Relaxed surfaces of TiCu5In2 (P4/mmm)

Miller indices refer to the conventional cell with roughly a = 4.4 Å, c = 6.2 Å. A slab's termination, or an adsorbate's site, needn't be the most stable one. Unless it was free, the lattice is the bulk crystal's, which may come from another functional.

A (100) slab (20 Cu, 8 In and 4 Ti atoms), relaxed in RPBE with the first 16 atoms held:
32
Lattice="7.6563 0 0 -2.4429 7.2561 0 0 0 21.4007" pbc="T T F"
Ti 0 0 9.584
Cu 2.583 0.895 9.584
In 5.132 1.814 9.584
Cu 0.024 2.733 9.584
Ti 2.607 3.628 9.584
Cu 5.19 4.523 9.584
In 0.082 5.442 9.584
Cu 2.63 6.361 9.584
Cu 3.828 0 11.817
Cu 6.377 0.919 11.817
In 1.303 1.814 11.817
Cu 3.886 2.709 11.817
Cu -1.221 3.628 11.817
Cu 1.327 4.547 11.817
In 3.91 5.442 11.817
Cu -1.164 6.337 11.817
In 1.303 1.814 7.225
In 3.91 5.442 7.225
Cu 6.327 0.955 7.353
Cu 3.936 2.673 7.353
Cu 1.277 4.583 7.353
Cu -1.114 6.301 7.353
Cu 3.828 0 7.478
Cu -1.221 3.628 7.478
Ti 0 0 13.95
Ti 2.607 3.628 13.95
Cu 2.543 0.923 13.999
Cu 0.063 2.705 13.999
Cu 5.15 4.551 13.999
Cu 2.67 6.333 13.999
In 5.132 1.814 14.293
In 0.082 5.442 14.293

A (100) slab (20 Cu, 8 In and 4 Ti atoms), relaxed in RPBE with the first 16 atoms held:
32
Lattice="7.6563 0 0 -2.4429 7.2561 0 0 0 21.4007" pbc="T T F"
In 1.303 1.814 5.975
In 3.91 5.442 5.975
Cu 6.327 0.955 6.103
Cu 3.936 2.673 6.103
Cu 1.277 4.583 6.103
Cu -1.114 6.301 6.103
Cu 3.828 0 6.228
Cu -1.221 3.628 6.228
Ti 0 0 8.334
Cu 2.583 0.895 8.334
In 5.132 1.814 8.334
Cu 0.024 2.733 8.334
Ti 2.607 3.628 8.334
Cu 5.19 4.523 8.334
In 0.082 5.442 8.334
Cu 2.63 6.361 8.334
Cu 3.828 0 10.499
In 1.303 1.814 10.511
Cu -1.221 3.628 10.499
In 3.91 5.442 10.511
Cu 6.287 0.984 10.667
Cu 3.976 2.644 10.667
Cu 1.238 4.612 10.667
Cu -1.074 6.272 10.667
Ti 0 0 12.688
Cu 2.561 0.91 12.686
Cu 0.046 2.718 12.686
Ti 2.607 3.628 12.688
Cu 5.168 4.538 12.686
Cu 2.652 6.346 12.686
In 5.132 1.814 13.153
In 0.082 5.442 13.153

A (100) slab with H added as an adsorbate (20 Cu, 1 H, 8 In and 4 Ti atoms), relaxed in RPBE with the first 16 atoms held:
33
Lattice="7.6563 0 0 -2.4429 7.2561 0 0 0 21.4007" pbc="T T F"
In 1.303 1.814 5.975
In 3.91 5.442 5.975
Cu 6.327 0.955 6.103
Cu 3.936 2.673 6.103
Cu 1.277 4.583 6.103
Cu -1.114 6.301 6.103
Cu 3.828 0 6.228
Cu -1.221 3.628 6.228
Ti 0 0 8.334
Cu 2.583 0.895 8.334
In 5.132 1.814 8.334
Cu 0.024 2.733 8.334
Ti 2.607 3.628 8.334
Cu 5.19 4.523 8.334
In 0.082 5.442 8.334
Cu 2.63 6.361 8.334
In 1.303 1.814 10.467
Cu 6.379 3.668 10.514
In 3.91 5.442 10.526
Cu 1.441 7.216 10.514
Cu 6.325 1.003 10.684
Cu 3.938 2.625 10.684
Cu 1.231 4.57 10.684
Cu -1.067 6.314 10.684
Cu 2.671 0.831 12.638
Cu -0.065 2.797 12.638
Ti 0.057 0.08 12.735
Ti 2.549 3.548 12.735
Cu 5.082 4.6 12.766
Cu 2.739 6.284 12.766
In 5.132 1.814 13.159
In 0.082 5.442 13.159
H 1.303 1.814 13.376

A (100) slab with H added as an adsorbate (20 Cu, 1 H, 8 In and 4 Ti atoms), relaxed in RPBE with the first 16 atoms held:
33
Lattice="7.6563 0 0 -2.4429 7.2561 0 0 0 21.4007" pbc="T T F"
In 5.132 1.814 5.858
In 0.082 5.442 5.858
Ti 0 0 6.201
Cu 2.543 0.923 6.152
Cu 0.063 2.705 6.152
Ti 2.607 3.628 6.201
Cu 5.15 4.551 6.152
Cu 2.67 6.333 6.152
Cu 3.828 0 8.334
Cu 6.377 0.919 8.334
In 1.303 1.814 8.334
Cu 3.886 2.709 8.334
Cu -1.221 3.628 8.334
Cu 1.327 4.547 8.334
In 3.91 5.442 8.334
Cu -1.164 6.337 8.334
In 5.132 1.814 10.503
In 0.082 5.442 10.541
Ti 7.643 0.01 10.635
Cu 2.534 0.933 10.587
Cu 0.072 2.695 10.587
Ti 2.62 3.618 10.635
Cu 5.138 4.556 10.587
Cu 2.683 6.328 10.587
Cu -1.198 3.661 12.624
Cu 1.362 7.223 12.624
Cu 6.254 1.008 12.823
Cu 4.01 2.62 12.823
Cu 1.264 4.593 12.803
Cu -1.1 6.291 12.803
In 1.303 1.814 12.945
In 3.91 5.442 12.945
H 5.132 1.814 13.804

A (100) slab with H added as an adsorbate (20 Cu, 1 H, 8 In and 4 Ti atoms), relaxed in RPBE with the first 16 atoms held:
33
Lattice="7.6563 0 0 -2.4429 7.2561 0 0 0 21.4007" pbc="T T F"
In 5.132 1.814 5.858
In 0.082 5.442 5.858
Ti 0 0 6.201
Cu 2.543 0.923 6.152
Cu 0.063 2.705 6.152
Ti 2.607 3.628 6.201
Cu 5.15 4.551 6.152
Cu 2.67 6.333 6.152
Cu 3.828 0 8.334
Cu 6.377 0.919 8.334
In 1.303 1.814 8.334
Cu 3.886 2.709 8.334
Cu -1.221 3.628 8.334
Cu 1.327 4.547 8.334
In 3.91 5.442 8.334
Cu -1.164 6.337 8.334
Cu 2.61 0.963 10.513
In 5.186 1.891 10.549
In 0.1 5.467 10.519
Cu 2.686 6.408 10.513
Ti 0.036 0.019 10.642
Cu 0.139 2.718 10.648
Ti 2.613 3.668 10.642
Cu 5.139 4.627 10.648
Cu 3.838 0.014 12.592
Cu 6.401 3.581 12.706
Cu 6.319 0.969 12.807
Cu 3.952 2.669 12.807
Cu 1.147 4.515 12.828
Cu -1.137 6.155 12.828
In 1.408 1.683 12.94
In 3.752 5.5 12.94
H -0.4 4.772 13.691

A (100) slab with H added as an adsorbate (20 Cu, 1 H, 8 In and 4 Ti atoms), relaxed in RPBE with the first 16 atoms held:
33
Lattice="7.6563 0 0 -2.4429 7.2561 0 0 0 21.4007" pbc="T T F"
In 5.132 1.814 5.858
In 0.082 5.442 5.858
Ti 0 0 6.201
Cu 2.543 0.923 6.152
Cu 0.063 2.705 6.152
Ti 2.607 3.628 6.201
Cu 5.15 4.551 6.152
Cu 2.67 6.333 6.152
Cu 3.828 0 8.334
Cu 6.377 0.919 8.334
In 1.303 1.814 8.334
Cu 3.886 2.709 8.334
Cu -1.221 3.628 8.334
Cu 1.327 4.547 8.334
In 3.91 5.442 8.334
Cu -1.164 6.337 8.334
Cu 2.612 0.874 10.449
Cu 2.62 6.369 10.473
Ti 7.642 0.027 10.625
In 5.157 1.875 10.575
Cu 0.112 2.67 10.61
Ti 2.576 3.633 10.625
In 0.032 5.399 10.575
Cu 5.015 4.648 10.753
Cu 3.825 0.002 12.581
Cu 6.353 3.687 12.657
Cu 6.438 1.115 12.841
Cu 3.92 2.831 12.788
Cu 1.161 4.427 12.841
Cu -1.268 6.266 12.788
In 1.505 1.669 12.878
In 3.632 5.642 13.011
H -0.525 3.128 13.9

A (100) slab (20 Cu, 8 In and 4 Ti atoms), relaxed in RPBE with the first 16 atoms held:
32
Lattice="7.6563 0 0 -2.4429 7.2561 0 0 0 21.4007" pbc="T T F"
In 5.132 1.814 5.858
In 0.082 5.442 5.858
Ti 0 0 6.201
Cu 2.543 0.923 6.152
Cu 0.063 2.705 6.152
Ti 2.607 3.628 6.201
Cu 5.15 4.551 6.152
Cu 2.67 6.333 6.152
Cu 3.828 0 8.334
Cu 6.377 0.919 8.334
In 1.303 1.814 8.334
Cu 3.886 2.709 8.334
Cu -1.221 3.628 8.334
Cu 1.327 4.547 8.334
In 3.91 5.442 8.334
Cu -1.164 6.337 8.334
In 5.148 1.837 10.545
In 0.091 5.454 10.545
Ti 0.009 0.012 10.619
Cu 2.547 0.951 10.568
Cu 0.105 2.704 10.589
Ti 2.616 3.641 10.619
Cu 5.136 4.59 10.589
Cu 2.695 6.345 10.568
Cu 3.832 0.005 12.645
Cu -1.22 3.63 12.636
Cu 6.316 0.983 12.807
Cu 3.966 2.671 12.807
Cu 1.251 4.595 12.809
Cu -1.094 6.28 12.809
In 1.335 1.804 12.987
In 3.891 5.469 12.987
